Relaxed surfaces of InBa2LiTe3 (Cmce)

Miller indices refer to the conventional cell with roughly a = 21.0 Å, b = 7.1 Å, c = 14.0 Å. A slab's termination, or an adsorbate's site, needn't be the most stable one. Unless it was free, the lattice is the bulk crystal's, which may come from another functional.

A (001) slab (8 Ba, 4 In, 4 Li and 12 Te atoms), relaxed in r2SCAN:
28
Lattice="7.0584 0 0 3.5292 10.5143 0 0 0 26.8903" pbc="T T F"
In 4.843 0 8.183
Ba 2.047 3.561 8.171
Ba 5.576 6.953 8.171
Te 1.737 0 8.343
Te 5.548 3.472 8.302
Te 9.077 7.042 8.302
Li 7.038 1.476 9.862
Li 3.509 9.038 9.862
Te 5.36 0 11.471
Te 1.536 3.455 11.598
Te 5.065 7.059 11.598
In 2.12 0 11.837
Ba 5.035 3.502 11.77
Ba 8.564 7.012 11.77
In 5.65 0 15.053
Ba 1.505 3.502 15.12
Ba 5.035 7.012 15.12
Te 5.065 3.455 15.292
Te 8.595 7.059 15.292
Te 1.83 0 15.419
Li 3.509 1.476 17.028
Li 7.038 9.038 17.028
Te 5.266 0 18.547
Te 2.018 3.472 18.588
Te 5.548 7.042 18.588
In 1.314 0 18.708
Ba 5.576 3.561 18.72
Ba 9.105 6.953 18.72

A (100) slab (8 Ba, 4 In, 4 Li and 12 Te atoms), relaxed in r2SCAN with the first 10 atoms held:
28
Lattice="7.0584 0 0 0 14.0076 0 0 0 24.2747" pbc="T T F"
Li 3.529 0 10.754
Li 0 7.004 10.754
Te 5.019 1.661 12.794
Ba 1.46 1.843 12.826
Ba 4.989 5.16 12.826
Te 1.49 5.342 12.794
Te 5.568 8.665 12.794
Ba 2.069 8.847 12.826
Ba 5.599 12.164 12.826
Te 2.039 12.346 12.794
Li 3.529 0 8.114
Li 0 7.004 8.114
In 5.799 2.081 9.308
In 2.27 4.923 9.308
In 4.789 9.085 9.308
In 1.26 11.927 9.308
Te 1.92 1.842 9.406
Te 5.449 5.162 9.406
Te 1.609 8.846 9.406
Te 5.139 12.165 9.406
Ba 5.199 1.727 16.268
Ba 1.67 5.277 16.268
Ba 5.388 8.731 16.268
Ba 1.859 12.281 16.268
Te 1.677 1.774 16.36
Te 5.206 5.23 16.36
Te 1.852 8.777 16.36
Te 5.381 12.234 16.36

A (110) slab (16 Ba, 8 In, 8 Li and 24 Te atoms), relaxed in r2SCAN with the first 20 atoms held:
56
Lattice="11.0908 0 0 0 14.0076 0 0 0 28.9739" pbc="T T F"
Li 9.738 7.004 12.36
Ba 3.782 1.843 12.544
Te 3.761 5.342 12.505
Te 7.33 8.665 13.124
Ba 7.309 12.164 13.085
Li 1.353 7.004 13.268
Te 7.155 1.661 13.644
Ba 7.115 5.16 13.662
In 10.633 2.043 14.178
Te 10.564 5.259 14.382
Te 10.494 12.263 14.592
In 10.426 9.047 14.796
Te 2.812 8.665 15.33
Ba 2.853 12.164 15.312
Li 8.615 0 15.706
Te 2.638 1.661 15.85
Ba 2.659 5.16 15.889
Ba 6.186 8.847 16.43
Te 6.207 12.346 16.469
Li 0.23 0 16.614
Te 1.735 12.348 8.047
In 1.792 9.274 8.117
Te 4.992 8.807 8.744
Ba 4.988 12.362 8.799
Li 2.316 0.909 9.012
Te 4.874 1.912 9.169
Ba 4.973 5.34 9.313
Li 10.753 13.371 9.353
Ba 8.376 8.935 9.782
Te 8.274 12.419 9.781
Ba 8.126 1.883 10.338
Te 8.247 5.397 10.312
Te 0.469 1.689 10.941
In 0.425 4.788 11.022
Te 0.553 8.733 11.231
In 0.833 11.925 11.458
Ba 3.981 8.856 12.022
Te 3.973 12.317 12.101
Te 5.995 5.313 16.873
Ba 5.987 1.852 16.952
In 9.135 4.921 17.516
Te 9.415 1.729 17.743
Te 9.499 8.692 18.033
In 9.543 11.792 17.952
Ba 1.842 8.887 18.636
Te 1.72 12.401 18.662
Ba 1.592 1.931 19.192
Te 1.694 5.415 19.193
Li 10.306 6.367 19.62
Ba 4.995 12.344 19.661
Te 5.094 8.916 19.805
Li 7.652 7.912 19.962
Te 4.975 1.803 20.23
Ba 4.98 5.358 20.175
In 8.175 2.27 20.856
Te 8.232 5.345 20.927
